Relaxed surfaces of WReB4 (Pmma)

Miller indices refer to the conventional cell with roughly a = 7.6 Å, b = 2.9 Å, c = 5.0 Å. A slab's termination, or an adsorbate's site, needn't be the most stable one. Unless it was free, the lattice is the bulk crystal's, which may come from another functional.

A (001) slab (16 B, 4 Re and 4 W atoms), relaxed in RPBE:
24
Lattice="2.9291 0 0 0 7.6569 0 0 0 23.2163" pbc="T T F"
B 1.465 4.141 7.549
B 1.465 7.344 7.549
Re 1.465 1.914 7.577
B 0 0.347 8.116
B 0 3.481 8.116
W 0 5.743 8.216
W 0 1.914 9.924
B 0 4.18 9.925
B 0 7.306 9.925
Re 1.465 5.743 10.737
B 1.465 0.33 10.766
B 1.465 3.499 10.766
Re 1.465 1.914 12.479
B 1.465 4.158 12.451
B 1.465 7.327 12.451
B 0 0.351 13.291
B 0 3.477 13.291
W 0 5.743 13.292
W 0 1.914 15
B 0 4.176 15.101
B 0 7.309 15.101
Re 1.465 5.743 15.639
B 1.465 0.313 15.668
B 1.465 3.516 15.668

A (001) slab with C added as an adsorbate (32 B, 1 C, 8 Re and 8 W atoms), relaxed in RPBE with the first 24 atoms held:
49
Lattice="5.8581 0 0 0 7.6569 0 0 0 23.2163" pbc="T T F"
Re 1.465 1.914 6.327
Re 4.394 1.914 6.327
B 1.465 4.141 6.299
B 4.394 4.141 6.299
B 1.465 7.344 6.299
B 4.394 7.344 6.299
B 0 0.347 6.866
B 2.929 0.347 6.866
B 0 3.481 6.866
B 2.929 3.481 6.866
W 0 5.743 6.966
W 2.929 5.743 6.966
W 0 1.914 8.674
W 2.929 1.914 8.674
B 0 4.18 8.675
B 2.929 4.18 8.675
B 0 7.306 8.675
B 2.929 7.306 8.675
B 1.465 0.33 9.516
B 4.394 0.33 9.516
B 1.465 3.499 9.516
B 4.394 3.499 9.516
Re 1.465 5.743 9.487
Re 4.394 5.743 9.487
Re 1.465 1.914 11.231
Re 4.394 1.914 11.201
B 1.465 4.164 11.206
B 4.394 4.166 11.198
B 1.465 7.322 11.206
B 4.394 7.319 11.198
B -0.001 0.341 12.04
B 2.93 0.341 12.04
B -0.001 3.488 12.04
B 2.93 3.488 12.04
W 0.016 5.743 12.078
W 2.914 5.743 12.078
W 2.982 1.914 13.708
W 5.805 1.914 13.708
B 0.04 4.167 13.862
B 2.89 4.167 13.863
B 0.039 7.319 13.863
B 2.89 7.319 13.863
B 4.394 0.285 14.356
B 4.394 3.543 14.356
Re 4.394 5.743 14.407
Re 1.464 5.743 14.493
B 1.465 0.44 14.725
B 1.464 3.388 14.725
C 1.465 1.914 15.229

A (001) slab with O added as an adsorbate (32 B, 1 O, 8 Re and 8 W atoms), relaxed in RPBE with the first 24 atoms held:
49
Lattice="5.8581 0 0 0 7.6569 0 0 0 23.2163" pbc="T T F"
Re 1.465 1.914 6.327
Re 4.394 1.914 6.327
B 1.465 4.141 6.299
B 4.394 4.141 6.299
B 1.465 7.344 6.299
B 4.394 7.344 6.299
B 0 0.347 6.866
B 2.929 0.347 6.866
B 0 3.481 6.866
B 2.929 3.481 6.866
W 0 5.743 6.966
W 2.929 5.743 6.966
W 0 1.914 8.674
W 2.929 1.914 8.674
B 0 4.18 8.675
B 2.929 4.18 8.675
B 0 7.306 8.675
B 2.929 7.306 8.675
B 1.465 0.33 9.516
B 4.394 0.33 9.516
B 1.465 3.499 9.516
B 4.394 3.499 9.516
Re 1.465 5.743 9.487
Re 4.394 5.743 9.487
Re 1.464 1.916 11.234
Re 4.394 1.916 11.236
B 1.465 4.158 11.196
B 4.394 4.159 11.198
B 1.465 7.329 11.189
B 4.394 7.327 11.191
B 0.005 3.481 12.041
B 2.924 3.481 12.041
W 0.004 5.747 12.034
W 2.925 5.747 12.034
B 0.007 0.344 12.054
B 2.922 0.344 12.054
B 0.023 7.298 13.741
B 2.906 7.298 13.741
W 2.945 1.915 13.765
W 5.842 1.915 13.765
B 0.009 4.201 13.819
B 2.92 4.201 13.819
B 4.394 0.266 14.422
B 1.464 3.498 14.352
B 4.394 3.547 14.423
Re 4.394 5.755 14.378
Re 1.465 5.762 14.551
B 1.464 0.322 14.729
O 1.464 7.224 15.916

A (001) slab with O added as an adsorbate (32 B, 1 O, 8 Re and 8 W atoms), relaxed in RPBE with the first 24 atoms held:
49
Lattice="5.8581 0 0 0 7.6569 0 0 0 23.2163" pbc="T T F"
Re 1.465 1.914 6.327
Re 4.394 1.914 6.327
B 1.465 4.141 6.299
B 4.394 4.141 6.299
B 1.465 7.344 6.299
B 4.394 7.344 6.299
B 0 0.347 6.866
B 2.929 0.347 6.866
B 0 3.481 6.866
B 2.929 3.481 6.866
W 0 5.743 6.966
W 2.929 5.743 6.966
W 0 1.914 8.674
W 2.929 1.914 8.674
B 0 4.18 8.675
B 2.929 4.18 8.675
B 0 7.306 8.675
B 2.929 7.306 8.675
B 1.465 0.33 9.516
B 4.394 0.33 9.516
B 1.465 3.499 9.516
B 4.394 3.499 9.516
Re 1.465 5.743 9.487
Re 4.394 5.743 9.487
Re 1.465 1.914 11.236
Re 4.394 1.909 11.22
B 1.465 4.153 11.195
B 4.394 4.153 11.189
B 1.465 7.33 11.205
B 4.394 7.328 11.2
B 2.935 0.357 12.043
B 5.852 0.357 12.043
B 2.931 3.478 12.047
B 5.857 3.478 12.047
W 0.001 5.729 12.04
W 2.928 5.729 12.04
W 2.945 1.911 13.773
W 5.843 1.911 13.772
B 0.002 4.176 13.781
B 2.928 4.176 13.781
B 2.961 7.303 13.856
B 5.827 7.303 13.856
B 1.465 0.26 14.283
B 4.394 0.331 14.448
B 4.394 3.556 14.442
Re 1.465 5.748 14.372
Re 4.394 5.729 14.392
B 1.465 3.588 14.664
O 1.465 2.453 15.455
